Relaxed structures from a DFT study of SiCl2I2 adsorbed on Ru/Si-terminated CsCl-type RuSi(110)

They can include metastable forms and reference structures, such as a clean host or a free molecule. Learned potentials proposed many of the starting structures, and made any amorphous part.

A slab (Cl2I2Ru32Si33), relaxed in rev-vdW-DF2 with the first 32 atoms held:
69
Lattice="10.1525 0 0 -3.3842 9.5719 0 0 0 25" pbc="T T F"
Ru 0.846 1.196 6
Si 3.384 1.196 6
Ru 5.922 1.196 6
Si 8.46 1.196 6
Si 0 3.59 6
Ru 2.538 3.59 6
Si 5.076 3.59 6
Ru 7.614 3.59 6
Ru -0.846 5.982 6
Si 1.692 5.982 6
Ru 4.23 5.982 6
Si 6.768 5.982 6
Si -1.692 8.375 6
Ru 0.846 8.375 6
Si 3.384 8.375 6
Ru 5.922 8.375 6
Si 0 0 8.072
Ru 2.538 0 8.072
Si 5.076 0 8.072
Ru 7.614 0 8.072
Ru -0.846 2.393 8.072
Si 1.692 2.393 8.072
Ru 4.23 2.393 8.072
Si 6.768 2.393 8.072
Si -1.692 4.786 8.072
Ru 0.846 4.786 8.072
Si 3.384 4.786 8.072
Ru 5.922 4.786 8.072
Ru -2.538 7.179 8.072
Si 0 7.179 8.072
Ru 2.538 7.179 8.072
Si 5.076 7.179 8.072
Ru 0.821 1.218 10.115
Ru 5.919 1.2 10.085
Ru 2.509 3.606 10.115
Ru 7.646 3.571 10.12
Ru -0.818 5.958 10.121
Ru 4.23 5.981 10.087
Ru 0.842 8.377 10.085
Ru 5.924 8.376 10.087
Si 3.386 1.195 10.182
Si 8.456 1.188 10.191
Si 0 3.589 10.223
Si 5.075 3.591 10.177
Si 1.698 5.989 10.191
Si 6.766 5.984 10.185
Si -1.694 8.376 10.177
Si 3.383 8.376 10.164
Ru 2.532 0.001 12.123
Ru 4.227 2.398 12.123
Ru 5.925 4.781 12.124
Ru -2.533 7.178 12.124
Ru 2.546 7.199 12.119
Ru 4.213 9.558 12.119
Si 1.707 2.382 12.223
Si 6.721 2.382 12.216
Ru 9.304 2.368 12.223
Ru 0.868 4.796 12.223
Si 3.425 4.796 12.224
Si 8.445 4.797 12.233
Si -0.005 7.226 12.217
Si 6.773 9.529 12.223
Si 5.068 0.005 12.295
Si 5.084 7.173 12.3
I 8.853 1.994 14.964
I 1.067 5.33 14.97
Cl 2.31 1.938 15.907
Si 0.646 3.118 16.105
Cl 0.231 3.408 18.098

A slab (Cl2I2Ru32Si33), relaxed in rev-vdW-DF2 with the first 32 atoms held:
69
Lattice="10.1525 0 0 -3.3842 9.5719 0 0 0 25" pbc="T T F"
Ru 0.846 1.196 6
Si 3.384 1.196 6
Ru 5.922 1.196 6
Si 8.46 1.196 6
Si 0 3.59 6
Ru 2.538 3.59 6
Si 5.076 3.59 6
Ru 7.614 3.59 6
Ru -0.846 5.982 6
Si 1.692 5.982 6
Ru 4.23 5.982 6
Si 6.768 5.982 6
Si -1.692 8.375 6
Ru 0.846 8.375 6
Si 3.384 8.375 6
Ru 5.922 8.375 6
Si 0 0 8.072
Ru 2.538 0 8.072
Si 5.076 0 8.072
Ru 7.614 0 8.072
Ru -0.846 2.393 8.072
Si 1.692 2.393 8.072
Ru 4.23 2.393 8.072
Si 6.768 2.393 8.072
Si -1.692 4.786 8.072
Ru 0.846 4.786 8.072
Si 3.384 4.786 8.072
Ru 5.922 4.786 8.072
Ru -2.538 7.179 8.072
Si 0 7.179 8.072
Ru 2.538 7.179 8.072
Si 5.076 7.179 8.072
Ru 0.863 1.171 10.095
Ru 5.911 1.214 10.088
Ru 2.526 3.592 10.113
Ru 7.608 3.595 10.084
Ru -0.813 5.965 10.114
Ru 4.2 6.004 10.105
Ru 0.847 8.366 10.117
Ru 5.931 8.369 10.083
Si 3.383 1.201 10.18
Si 8.468 1.199 10.153
Si -0.007 3.594 10.19
Si 5.074 3.607 10.203
Si 1.699 5.968 10.234
Si 6.765 5.981 10.166
Si -1.704 8.364 10.202
Si 3.401 8.376 10.177
Si 5.138 0.013 12.128
Ru 7.655 0.025 12.1
Si 1.637 2.397 12.132
Ru 9.285 2.37 12.108
Ru 5.926 4.815 12.126
Ru 7.609 7.146 12.127
Ru 2.565 0.04 12.181
Ru 4.221 2.355 12.171
Ru 0.845 4.784 12.224
Si -0.041 7.19 12.208
Ru 2.523 7.222 12.212
Si 5.087 7.181 12.228
Si 6.771 2.407 12.273
Si 8.438 4.76 12.283
Si -3.369 9.559 12.296
Si 3.456 4.766 12.502
I 3.394 1.148 14.641
Cl 0.791 4.538 14.845
Si 2.903 5.018 14.838
I 2.723 7.587 14.968
Cl 3.629 4.394 16.687

A slab (Cl2I2Ru32Si33), relaxed in rev-vdW-DF2 with the first 32 atoms held:
69
Lattice="10.1525 0 0 -3.3842 9.5719 0 0 0 25" pbc="T T F"
Ru 0.846 1.196 6
Si 3.384 1.196 6
Ru 5.922 1.196 6
Si 8.46 1.196 6
Si 0 3.59 6
Ru 2.538 3.59 6
Si 5.076 3.59 6
Ru 7.614 3.59 6
Ru -0.846 5.982 6
Si 1.692 5.982 6
Ru 4.23 5.982 6
Si 6.768 5.982 6
Si -1.692 8.375 6
Ru 0.846 8.375 6
Si 3.384 8.375 6
Ru 5.922 8.375 6
Si 0 0 8.072
Ru 2.538 0 8.072
Si 5.076 0 8.072
Ru 7.614 0 8.072
Ru -0.846 2.393 8.072
Si 1.692 2.393 8.072
Ru 4.23 2.393 8.072
Si 6.768 2.393 8.072
Si -1.692 4.786 8.072
Ru 0.846 4.786 8.072
Si 3.384 4.786 8.072
Ru 5.922 4.786 8.072
Ru -2.538 7.179 8.072
Si 0 7.179 8.072
Ru 2.538 7.179 8.072
Si 5.076 7.179 8.072
Ru 0.848 1.199 10.148
Ru 5.923 1.197 10.095
Ru 2.536 3.587 10.091
Ru 7.662 3.557 10.121
Ru -0.845 5.984 10.095
Ru 4.23 5.982 10.077
Ru 0.8 8.41 10.121
Ru 5.925 8.38 10.088
Si 3.392 1.208 10.199
Si 8.455 1.187 10.201
Si 0.008 3.601 10.199
Si 5.078 3.595 10.17
Si 1.697 5.986 10.17
Si 6.763 5.979 10.171
Si -1.7 8.366 10.201
Si 3.383 8.369 10.171
Ru 4.248 2.419 12.126
Ru 0.865 4.811 12.126
Ru 5.929 4.78 12.109
Ru 2.531 7.183 12.109
Ru 7.591 7.152 12.127
Ru 4.213 9.541 12.127
Ru 2.52 0.007 12.237
Si 5.085 0.001 12.239
Ru -0.833 2.378 12.237
Si 1.729 2.446 12.173
Si 6.755 2.393 12.24
Si -1.694 4.795 12.239
Si 0.004 7.166 12.24
Si 6.728 9.515 12.168
Si 3.412 4.825 12.312
Si 5.049 7.14 12.332
I 9.184 2.259 14.993
I -0.931 9.412 14.993
Cl 2.464 3.486 15.863
Si 1.287 1.82 16.019
Cl 0.974 1.376 18.001

A slab (Cl2I2Ru32Si33), relaxed in rev-vdW-DF2 with the first 32 atoms held:
69
Lattice="10.1525 0 0 -3.3842 9.5719 0 0 0 25" pbc="T T F"
Ru 0.846 1.196 6
Si 3.384 1.196 6
Ru 5.922 1.196 6
Si 8.46 1.196 6
Si 0 3.59 6
Ru 2.538 3.59 6
Si 5.076 3.59 6
Ru 7.614 3.59 6
Ru -0.846 5.982 6
Si 1.692 5.982 6
Ru 4.23 5.982 6
Si 6.768 5.982 6
Si -1.692 8.375 6
Ru 0.846 8.375 6
Si 3.384 8.375 6
Ru 5.922 8.375 6
Si 0 0 8.072
Ru 2.538 0 8.072
Si 5.076 0 8.072
Ru 7.614 0 8.072
Ru -0.846 2.393 8.072
Si 1.692 2.393 8.072
Ru 4.23 2.393 8.072
Si 6.768 2.393 8.072
Si -1.692 4.786 8.072
Ru 0.846 4.786 8.072
Si 3.384 4.786 8.072
Ru 5.922 4.786 8.072
Ru -2.538 7.179 8.072
Si 0 7.179 8.072
Ru 2.538 7.179 8.072
Si 5.076 7.179 8.072
Ru 0.813 1.218 10.118
Ru 5.935 1.191 10.104
Ru 2.54 3.584 10.091
Ru 7.651 3.562 10.124
Ru -0.856 5.986 10.092
Ru 4.233 5.982 10.085
Ru 0.843 8.378 10.085
Ru 5.914 8.384 10.103
Si 3.389 1.197 10.178
Si 8.452 1.186 10.206
Si 0.006 3.596 10.197
Si 5.073 3.591 10.184
Si 1.694 5.985 10.166
Si 6.764 5.985 10.179
Si -1.689 8.373 10.183
Si 3.383 8.373 10.183
Ru 2.541 0.008 12.119
Ru 4.236 2.389 12.132
Ru 0.855 4.81 12.118
Ru 5.93 4.782 12.12
Ru 2.528 7.167 12.114
Ru 7.6 7.183 12.133
Ru -0.827 2.39 12.239
Si 1.733 2.409 12.227
Si 6.753 2.398 12.23
Si -1.694 4.829 12.22
Si -3.373 9.563 12.202
Ru 4.22 9.557 12.162
Si 3.395 4.786 12.299
Si 5.061 7.141 12.261
Si -0.003 7.188 12.284
Si 1.666 9.553 12.258
I -0.716 2.816 14.98
Cl 3.958 9.344 15.186
I -2.649 8.696 15.944
Si 8.977 0.624 16.119
Cl 8.492 1.015 18.074

A slab (Cl2I2Ru32Si33), relaxed in rev-vdW-DF2 with the first 32 atoms held:
69
Lattice="10.1525 0 0 -3.3842 9.5719 0 0 0 25" pbc="T T F"
Ru 0.846 1.196 6
Si 3.384 1.196 6
Ru 5.922 1.196 6
Si 8.46 1.196 6
Si 0 3.59 6
Ru 2.538 3.59 6
Si 5.076 3.59 6
Ru 7.614 3.59 6
Ru -0.846 5.982 6
Si 1.692 5.982 6
Ru 4.23 5.982 6
Si 6.768 5.982 6
Si -1.692 8.375 6
Ru 0.846 8.375 6
Si 3.384 8.375 6
Ru 5.922 8.375 6
Si 0 0 8.072
Ru 2.538 0 8.072
Si 5.076 0 8.072
Ru 7.614 0 8.072
Ru -0.846 2.393 8.072
Si 1.692 2.393 8.072
Ru 4.23 2.393 8.072
Si 6.768 2.393 8.072
Si -1.692 4.786 8.072
Ru 0.846 4.786 8.072
Si 3.384 4.786 8.072
Ru 5.922 4.786 8.072
Ru -2.538 7.179 8.072
Si 0 7.179 8.072
Ru 2.538 7.179 8.072
Si 5.076 7.179 8.072
Ru 0.884 1.172 10.124
Ru 5.91 1.202 10.104
Ru 2.549 3.579 10.105
Ru 7.616 3.586 10.085
Ru -0.841 5.983 10.091
Ru 4.226 5.984 10.085
Ru 0.816 8.399 10.118
Ru 5.916 8.383 10.091
Si 3.391 1.208 10.207
Si 8.457 1.2 10.179
Si -0.002 3.592 10.184
Si 5.078 3.592 10.184
Si 1.693 5.978 10.178
Si 6.767 5.98 10.165
Si -1.696 8.367 10.197
Si 3.387 8.373 10.183
Ru 7.606 0.012 12.133
Ru -0.84 2.387 12.12
Ru 0.852 4.782 12.132
Ru 5.931 4.8 12.114
Ru 2.531 7.174 12.119
Ru 7.595 7.163 12.118
Si 1.681 2.405 12.229
Ru 4.241 2.407 12.166
Si -0.001 7.135 12.227
Ru -0.838 9.554 12.238
Si 1.704 9.563 12.202
Si 6.727 9.559 12.22
Si 6.8 2.421 12.259
Si -1.688 4.776 12.299
Si 3.393 4.818 12.255
Si 5.067 7.18 12.285
I -1.198 9.302 14.979
Cl 4.34 2.735 15.144
I 2.769 9.203 15.944
Si 4.093 0.918 16.103
Cl 3.562 1.275 18.052
